Relaxed structures: amorphous Hf42Si24Zr23Al11 oxide

A learned potential made each cell by melting and quenching, and DFT then relaxed it at 0 K.

A cell of the glass, with its volume free (Al4Hf14O66Si8Zr8), relaxed in r2SCAN+rVV10:
100
Lattice="10.8639 0 0 0 10.8639 0 0 0 10.8639" pbc="T T T"
O 3.905 6.462 0.014
O 4.186 8.995 0.089
Zr 1.706 5.799 0.297
O 7.722 9.433 0.26
O 2.706 0.147 0.413
Hf 6.236 5.611 0.418
O 9.957 2.809 0.895
O 1.875 8.083 0.854
Al 9.495 6.679 1.069
O 10.844 5.655 1.233
O 3.987 2.124 1.275
Hf 4.508 10.792 1.334
O 7.812 6.552 1.447
O 6.225 3.787 1.489
Zr 9.323 10.166 1.519
Hf 3.9 7.697 1.733
O 1.579 2.696 1.815
O 0.404 10.323 1.779
O 9.904 8.145 1.966
O 5.495 6.562 2.102
O 6.114 1.379 2.415
O 2.697 6.007 2.386
O 5.23 9.252 2.432
Hf 0.918 8.627 2.668
O 9.154 0.942 2.762
Zr 10.57 2.468 2.752
Si 6.058 2.977 2.919
O 7.862 9.565 2.989
Hf 6.943 7.622 3.081
Hf 2.907 2.215 3.212
O 3.723 0.379 3.262
O 2.875 8.63 3.275
O 4.635 3.342 3.614
Zr 7.409 0.518 3.778
O 9.899 3.843 3.924
Si 2.219 5.791 3.944
O 1.178 1.426 3.997
O 7.259 2.981 3.992
O 0.967 6.856 4.102
O 2.198 4.131 4.215
O 7.575 6.211 4.257
O 5.395 7.856 4.404
O 0.365 9.515 4.466
Hf 4.228 9.617 4.472
Zr 8.466 4.552 5.109
O 6.077 10.412 5.081
Al 1.019 0.163 5.22
O 3.291 6.107 5.166
O 8.434 0.529 5.487
Hf 3.875 4.028 5.581
O 9.736 6.158 5.605
O 5.575 4.962 5.699
Zr 10.816 7.873 5.724
O 2.632 10.373 5.739
O 3.862 2.013 5.834
O 8.896 8.68 5.841
Hf 5.17 6.848 6.109
O 10.844 0.923 6.412
O 4.13 8.671 6.43
O 8.789 2.875 6.572
Si 9.315 1.33 6.652
Al 8.448 6.978 6.69
Zr 7.395 9.846 6.655
O 6.817 7.774 6.779
O 1.382 8.498 6.95
O 7.975 5.316 7.119
Si 2.791 9.271 7.199
Zr 4.255 1.25 7.645
O 3.473 4.098 7.568
O 9.848 7.479 7.765
O 5.945 0.202 7.866
O 8.608 0.472 7.867
O 5.925 3.512 7.896
O 4.835 6.225 8.209
O 2.873 10.639 8.216
Si 4.778 4.565 8.408
Hf 7.947 3.807 8.475
O 3.159 8.339 8.723
O 7.694 9.158 8.697
O 9.62 2.896 9.108
Si 10.545 7.692 9.186
O 3.939 2.032 9.476
Hf 7.437 0.229 9.591
O 0.762 6.587 9.573
Al 4.482 7.508 9.562
O 0.239 9.15 9.609
O 7.174 2.229 9.705
O 4.983 4.377 10.048
O 7.643 4.985 10.033
Si 7.685 8.246 10.027
O 0.671 1.401 10.058
O 6.29 7.414 10.082
O 9.151 7.425 10.213
Hf 2.159 9.481 10.159
O 2.11 4.107 10.338
Si 10.061 2.008 10.36
O 9.14 0.629 10.68
O 5.787 0.459 10.773
Hf 2.285 2.228 10.792
Hf 5.508 2.523 10.757

A cell of the glass, with its volume free (Al4Hf14O66Si8Zr8), relaxed in r2SCAN+rVV10:
100
Lattice="10.7219 0 0 0 10.7219 0 0 0 10.7219" pbc="T T T"
O 10.69 1.155 0.019
O 1.134 6.294 0.081
O 0.131 8.902 0.192
O 4 3.383 0.345
O 8.732 6.784 0.303
Hf 8.774 8.847 0.276
O 2.584 1.094 0.621
Si 4.023 9.839 0.687
O 2.572 9.219 0.828
O 5.083 8.461 0.957
O 6.098 5.318 1.071
Si 2.87 2.6 1.15
O 10.009 4.885 1.337
Hf 10.222 2.721 1.435
O 1.496 3.592 1.384
Hf 1.041 10.438 1.353
O 8.158 3.066 1.672
Zr 8.007 5.362 1.743
O 9.54 10.326 1.679
O 4.607 10.686 1.935
Hf 1.05 5.844 2.063
Hf 4.756 6.61 2.061
O 7.368 9.529 2.345
O 0.667 1.43 2.493
O 2.885 6.484 2.633
O 5.932 2.093 2.743
O 3.305 2.611 2.743
Al 5.646 9.471 2.706
O 10.643 7.239 2.847
Si 7.422 2.468 3.019
Si 8.638 10.302 3.023
O 7.75 6.551 3.161
O 1.174 9.528 3.171
O 10.176 3.393 3.393
O 5.296 7.921 3.433
O 8.296 1.117 3.522
Hf 1.517 2.81 3.786
O 1.375 4.903 3.846
O 4.864 5.254 3.926
Si 0.24 8.471 3.89
Hf 4.537 1.372 3.98
O 7.496 3.815 4.032
O 9.403 9.184 4.029
O 5.258 10.271 4.305
O 2.556 1.074 4.528
Zr 2.993 5.697 4.789
Al 6.31 5 4.936
Hf 8.2 7.471 4.977
O 0.302 1.859 5.242
Zr 9.5 3.579 5.232
O 0.608 7.662 5.288
O 9.188 5.602 5.374
O 3.48 7.661 5.426
O 2.88 3.751 5.483
O 6.463 6.694 5.536
O 7.248 9.134 5.518
O 5.397 2.103 5.566
Zr 5.245 8.698 5.64
Si 1.477 0.826 5.738
O 1.148 10.021 5.967
O 8.315 2.41 6.404
O 0.233 4.127 6.484
O 6.547 4.403 6.598
O 9.183 10.482 6.6
O 2.063 6.026 6.713
Hf 2.199 8.516 6.784
O 3.761 9.958 6.805
Zr 10.578 6.18 6.86
O 8.97 7.67 6.876
O 2.176 1.584 6.99
Si 8.818 1.131 7.28
Hf 6.203 2.433 7.339
Zr 2.113 3.709 7.405
O 5.898 8.673 7.612
Zr 7.9 9.245 7.64
O 7.357 0.798 8.01
Al 7.223 5.191 8.067
O 10.05 1.631 8.177
O 0.772 7.668 8.248
O 4.526 2.09 8.298
O 8.954 5.5 8.33
Zr 3.336 0.465 8.379
O 3.458 7.851 8.413
O 3.529 4.735 8.588
O 0.826 5.108 8.622
O 1.671 10.092 8.652
O 6.122 6.24 8.947
O 6.663 3.747 9.013
O 1.644 2.562 9.137
O 9.37 9.435 9.11
Hf 2.431 6.348 9.19
Al 0.363 9.127 9.19
Si 0.143 2.123 9.449
Hf 5.302 8.034 9.448
O 7.136 8.853 9.836
O 4.448 10.101 9.851
Hf 5.068 4.601 9.983
Hf 10.127 5.415 10.007
O 10.015 3.396 10.107
O 4.031 6.378 10.594

A cell of the glass, with its volume free (Al4Hf15O68Si8Zr8), relaxed in r2SCAN+rVV10:
103
Lattice="10.9961 0 0 0 10.9961 0 0 0 10.9961" pbc="T T T"
Hf 4.187 5.649 0.527
Zr 0.469 0.486 0.713
O 8.839 7.411 0.68
O 5.831 4.556 0.807
O 2.236 6.206 0.751
O 4.297 10.082 0.842
O 7.941 0.356 0.932
Hf 5.692 0.691 0.861
O 2.086 1.605 0.892
O 10.249 2.412 1.04
O 4.989 7.476 0.956
O 8.448 4.41 1.142
O 3.223 3.842 1.401
O 6.301 2.304 1.937
Hf 8.359 2.279 1.935
O 10.902 5.507 2.091
O 1.865 10.294 2.145
Hf 9.028 6.135 2.223
O 6.691 9.208 2.217
Si 3.482 10.169 2.24
O 10.542 10.545 2.243
Zr 1.763 5.441 2.581
O 4.188 0.605 2.657
Hf 2.992 2.346 2.7
Zr 8.474 9.888 2.729
O 4.423 5.795 2.756
O 7.028 6.147 2.817
Hf 5.977 4.254 2.928
Hf 5.637 7.574 2.909
O 3.772 8.855 3.181
O 9.31 8.066 3.326
O 8.522 0.936 3.376
O 7.93 3.547 3.405
Si 0.703 10.68 3.517
O 1.353 1.226 3.631
O 1.71 3.634 3.575
O 4.466 3.185 3.881
O 1.84 6.746 4.092
O 9.337 5.695 4.427
Al 2.591 8.295 4.408
O 1.483 9.633 4.534
O 7.766 10.013 4.658
O 10.457 10.782 4.662
O 5.845 8.102 4.868
Al 9.546 7.361 4.96
O 6.353 4.582 5.053
O 9.916 2.539 5.205
Hf 0.914 2.672 5.204
Hf 8.409 4.094 5.255
Hf 8.771 0.748 5.468
Si 7.09 8.817 5.61
O 0.77 4.527 5.798
Zr 4.61 3.924 5.877
O 10.981 7.749 5.941
O 8.265 7.823 6.004
O 2.965 8.064 6.069
O 7.594 2.287 6.166
O 2.87 2.67 6.152
O 3.58 5.533 6.216
Zr 1.386 6.257 6.42
O 1.289 0.834 6.49
Zr 0.292 9.879 6.487
O 6.656 9.803 6.802
O 9.605 10.771 7.026
O 4.01 0.489 7.096
Si 2.677 1.386 7.179
O 8.528 4.503 7.251
O 6.088 6.56 7.445
Hf 4.155 7.227 7.403
O 5.399 3.259 7.616
Hf 5.576 10.762 8.032
Zr 7.244 3.023 8.112
O 0.232 5.467 8.134
O 1.22 9.264 8.111
O 2.436 6.604 8.227
O 7.28 0.949 8.299
O 4.726 8.98 8.342
Al 9.538 5.274 8.466
O 2.405 1.837 8.694
Si 6.339 6.409 9.014
O 9.012 6.799 9.039
O 6.939 4.944 9.393
O 9.385 3.924 9.64
O 4.791 6.609 9.596
Si 1.377 8.838 9.674
Hf 1.452 5.745 9.77
Hf 8.325 0.332 9.893
O 10.172 1.361 9.907
O 3.263 4.654 9.889
O 6.906 7.717 9.875
O 8.881 9.441 9.914
O 0.556 7.501 10.055
Si 8.575 7.863 10.149
O 6.126 10.487 10.092
O 2.905 8.644 10.161
O 0.845 3.68 10.332
O 7.436 2.406 10.366
Zr 2.928 2.757 10.371
Hf 4.86 8.713 10.394
Si 10.387 2.948 10.451
O 0.762 10.111 10.467
O 4.634 1.775 10.676
Al 7.266 4.106 10.908

A cell of the glass, with its volume free (Al4Hf14O66Si9Zr7), relaxed in r2SCAN+rVV10:
100
Lattice="10.9521 0 0 0 10.9521 0 0 0 10.9521" pbc="T T T"
O 6.443 4.595 0.03
Si 1.334 0.899 0.082
Si 4.683 9.204 0.068
O 8.797 7.827 0.219
O 1.175 8.803 0.243
Hf 0.25 4.232 0.303
O 4.488 6.078 0.304
Hf 2.709 7.074 0.302
O 6.078 8.415 0.338
O 9.291 3.897 0.389
Al 7.635 9.156 0.395
O 0.652 2.204 0.792
O 2.224 5.077 0.837
O 10.83 6.129 0.968
O 2.376 0.279 1.164
Zr 4.779 1.197 1.257
O 3.628 8.832 1.283
Si 9.538 7.008 1.437
O 6.183 2.651 1.507
Hf 4.638 4.367 1.502
Hf 7.745 4.068 1.559
O 7.967 10.013 1.848
O 8.432 6.007 2.145
Hf 1.805 9.485 2.122
O 1.984 7.404 2.29
O 3.77 2.579 2.404
O 10.136 8.159 2.438
O 10.887 10.854 2.397
O 0.347 3.94 2.473
O 5.189 10.765 2.514
O 8.891 2.612 2.641
O 6.123 5.025 2.715
Al 9.517 9.769 2.66
Hf 10.88 1.975 2.836
Zr 1.599 5.52 2.787
O 3.402 4.836 3.267
Hf 6.686 10.225 3.66
O 7.17 1.166 4.02
O 2.116 10.142 3.971
O 1.539 1.843 4.088
Zr 7.11 6.285 4.113
Si 8.34 2.221 4.168
O 8.737 9.927 4.226
Hf 3.546 2.975 4.402
O 6.546 8.204 4.447
O 9.751 1.48 4.659
O 0.896 5.731 4.704
O 7.916 3.631 4.815
O 8.973 6.534 4.755
Si 1.956 0.455 4.947
O 3.382 1.062 5.443
O 5.235 2.862 5.41
O 5.739 10.452 5.387
O 10.808 8.797 5.662
O 2.886 4.225 5.819
O 6.377 5.709 5.821
Zr 10.473 6.922 5.833
Zr 9.736 10.415 5.869
Si 1.801 5.334 6.036
O 0.893 0.187 6.158
Hf 6.77 3.872 6.537
Hf 5.148 1.071 6.615
O 1.921 6.815 6.639
Hf 6.144 8.818 6.553
O 4.228 8.568 6.65
O 0.583 4.708 6.924
O 7.013 1.814 7.002
O 8.271 9.168 6.979
O 8.552 4.124 7.486
O 9.6 6.582 7.636
O 9.613 0.329 7.763
O 0.4 2.318 7.937
O 5.963 10.531 7.851
O 4.164 2.063 8.007
Hf 3.126 7.744 7.985
Zr 0.635 0.385 8.322
Si 0.647 3.835 8.271
O 6.481 7.697 8.329
O 4.115 6.125 8.447
Zr 7.629 0.506 8.546
O 6.005 4.301 8.483
Si 9.076 5.24 8.459
O 1.785 9.479 8.54
Hf 8.498 8.077 8.78
O 10.372 8.718 9.017
O 10.454 4.611 9.203
Al 3.214 2.671 9.294
O 1.896 3.913 9.309
O 8.058 6.035 9.424
Hf 5.755 6.134 9.506
O 1.581 7.09 9.497
Si 0.875 8.595 9.615
O 2.201 1.289 9.705
O 7.091 1.843 9.837
O 7.938 9.823 9.768
Al 6.059 3.215 9.883
O 3.923 8.317 9.871
O 0.139 0.106 10.283
O 4.376 2.995 10.607
O 4.884 10.765 10.716

A cell of the glass, with its volume free (Al4Hf15O68Si8Zr8), relaxed in r2SCAN+rVV10:
103
Lattice="10.8646 0 0 0 10.8646 0 0 0 10.8646" pbc="T T T"
Hf 2.674 7.408 0.198
O 7.49 1.139 0.467
O 9.208 6.699 0.584
O 9.019 9.359 0.713
O 6.896 7.832 0.834
O 8.564 3.972 0.883
O 5.626 4.875 0.944
Si 10.123 3.595 1.085
O 2.722 5.753 1.106
O 2.977 9.203 1.064
Hf 6.859 3.045 1.233
Hf 4.327 10.73 1.243
Si 8.408 7.978 1.302
Hf 9.346 0.456 1.645
O 0.208 4.74 1.745
O 0.894 7.836 1.796
O 10.128 2.358 2.172
O 5.237 1.588 2.264
Al 2.284 4.695 2.393
O 0.127 10.705 2.353
Si 5.251 5.188 2.503
O 2.85 0.375 2.575
Zr 10.644 6.456 2.711
Hf 1.622 9.513 2.739
O 5.435 9.771 2.727
O 1.856 3.026 2.822
O 7.669 2.056 2.916
O 3.995 4.232 2.939
O 5.076 6.714 2.93
O 8.83 7.719 2.852
O 6.594 4.411 3.041
O 8.354 10.351 3.229
Zr 3.531 2.054 3.503
O 1.579 5.769 3.624
Hf 6.563 0.452 3.669
O 2.996 8.559 3.894
Hf 0.163 2.842 4.042
O 9.404 4.771 3.981
Hf 4.872 8.307 4.103
Zr 7.687 3.56 4.526
O 0.22 9.391 4.508
O 10.528 6.965 4.7
Zr 9.032 8.96 4.652
O 4.836 0.73 4.752
O 1.057 1.266 4.822
O 6.722 9.481 5.09
O 9.384 2.485 5.169
O 7.078 1.652 5.381
O 3.392 2.573 5.416
O 1.082 3.857 5.519
Al 9.316 5.869 5.457
O 5.626 3.819 5.566
Zr 1.431 5.929 5.647
O 5.703 6.54 5.612
O 8.374 7.396 5.915
O 3.329 5.373 6.009
Si 4.898 5.199 6.137
O 4.329 8.913 6.107
O 9.255 10.487 6.061
Hf 0.483 10.578 6.087
O 7.963 4.877 6.171
Hf 5.195 1.917 6.373
O 2.488 0.079 6.574
Al 5.976 9.408 6.669
Hf 1.942 2.416 6.819
O 10.45 5.502 6.802
Zr 8.676 1.577 6.878
O 1.547 7.561 6.873
O 0.131 1.433 7.126
Hf 7.126 6.431 7.221
Si 3.587 9.938 7.159
O 5.026 10.723 7.531
O 5.434 5.229 7.719
O 6.773 1.66 7.84
O 3.879 2.438 7.829
O 6.314 8.174 7.835
O 9.421 3.196 8.067
O 1.061 3.791 8.141
Si 10.454 4.46 8.066
O 0.311 9.549 8.06
Si 1.473 8.382 8.25
O 2.952 9.141 8.413
O 9.153 0.669 8.6
O 1.894 1.452 9.049
O 9.071 7.804 9.046
Hf 10.825 1.769 9.25
O 10.007 5.35 9.349
O 7.391 9.942 9.345
O 7.351 6.062 9.376
Al 3.346 2.274 9.519
Zr 9.411 9.776 9.503
O 1.31 7.561 9.625
Hf 6.329 0.882 9.689
Zr 5.157 4.819 9.817
Si 8.928 6.407 9.841
Hf 6.135 8.276 9.924
O 3.501 3.938 10.002
O 6.227 3.057 10.107
O 4.506 7.015 10.113
O 4.372 1.242 10.502
O 5.281 9.896 10.532
O 10.839 3.138 10.62
O 10.377 0.371 10.671

A cell of the glass, with its volume free (Al4Hf14O66Si8Zr8), relaxed in r2SCAN+rVV10:
100
Lattice="10.5297 0 0 0 10.5297 0 0 0 10.5297" pbc="T T T"
O 10.099 0.979 0.066
O 1.877 0.194 0.427
Zr 6.751 5.431 0.434
O 4.968 6.577 0.655
O 9.72 3.278 0.949
O 2.852 7.885 1.179
O 7.461 8.999 1.241
Hf 5.762 1.821 1.32
Zr 0.899 1.951 1.326
O 3.042 3.026 1.436
O 6.271 3.687 1.579
Hf 3.228 9.776 1.619
O 0.133 6.216 1.853
O 5.203 10.319 2.006
O 7.449 1.191 2.064
O 7.784 5.456 2.275
Si 6.514 9.365 2.44
Zr 4.178 6.854 2.502
Hf 9.701 4.528 2.618
O 2.092 0.567 2.85
O 0.939 3.364 2.841
O 2.467 5.775 2.922
O 10.102 0.77 2.973
O 4.833 5.018 3.141
O 5.874 7.978 3.065
Al 6.61 4.381 3.203
Zr 3.032 3.854 3.318
O 0.624 8.864 3.317
O 3.47 8.698 3.424
O 4.921 2.379 3.529
Si 0.801 10.428 3.605
O 8.217 3.248 3.709
Hf 0.974 6.916 3.728
Hf 8.271 1.131 3.826
O 7.033 9.93 3.874
O 10.422 5.389 4.343
Zr 5.06 8.981 4.826
O 6.66 4.688 4.931
Si 5.13 1.815 5.04
O 0.905 0.221 5.206
O 2.765 3.271 5.221
O 4.186 0.47 5.27
O 6.712 1.456 5.324
O 2.195 6.446 5.377
O 4.792 7.028 5.374
O 9.286 1.859 5.622
O 10.394 7.543 5.809
Zr 8.046 3.496 5.981
O 8.896 9.85 6.116
Al 5.875 5.674 6.155
O 3.202 8.7 6.161
O 4.881 2.833 6.295
Si 3.421 6.959 6.524
O 6.111 9.28 6.49
Zr 2.521 10.486 6.473
Al 10.142 0.69 6.645
O 9.231 4.967 6.6
Si 3.412 3.714 6.677
O 4.107 5.22 6.65
Hf 0.662 5.818 6.698
O 7.075 6.826 6.807
Si 9.786 8.634 6.803
O 1.672 4.041 7.271
Hf 7.284 0.224 7.364
O 1.062 1.507 7.398
O 6.666 4.519 7.388
O 0.534 9.569 7.377
O 7.535 2.237 7.646
O 2.291 6.704 7.737
Al 6.225 8 7.827
O 4.536 7.458 7.917
O 5.315 0.792 8.14
O 9.03 7.964 8.062
Si 0.926 2.905 8.22
O 3.655 3.145 8.248
O 9.187 0.507 8.342
Hf 8.314 5.81 8.268
O 9.904 3.2 8.381
O 2.815 0.081 8.455
Zr 5.827 2.973 8.521
O 10.471 5.914 8.617
O 6.924 9.398 8.807
Si 4.234 0.254 9.265
O 6.778 6.933 9.303
Hf 0.65 10.096 9.488
O 7.759 4.248 9.609
O 1.634 8.264 9.576
Hf 3.418 7.383 9.663
Hf 8.793 2.326 9.797
O 1.512 2.797 9.752
O 5.137 4.317 9.924
O 6.828 1.856 10.098
Hf 8.147 8.409 10.056
O 4.274 9.37 10.107
Hf 3.2 3.887 10.178
O 2.319 5.67 10.256
O 4.282 1.445 10.389
O 8.808 6.486 10.408
Hf 0.375 6.8 10.413
O 10.056 8.762 10.515
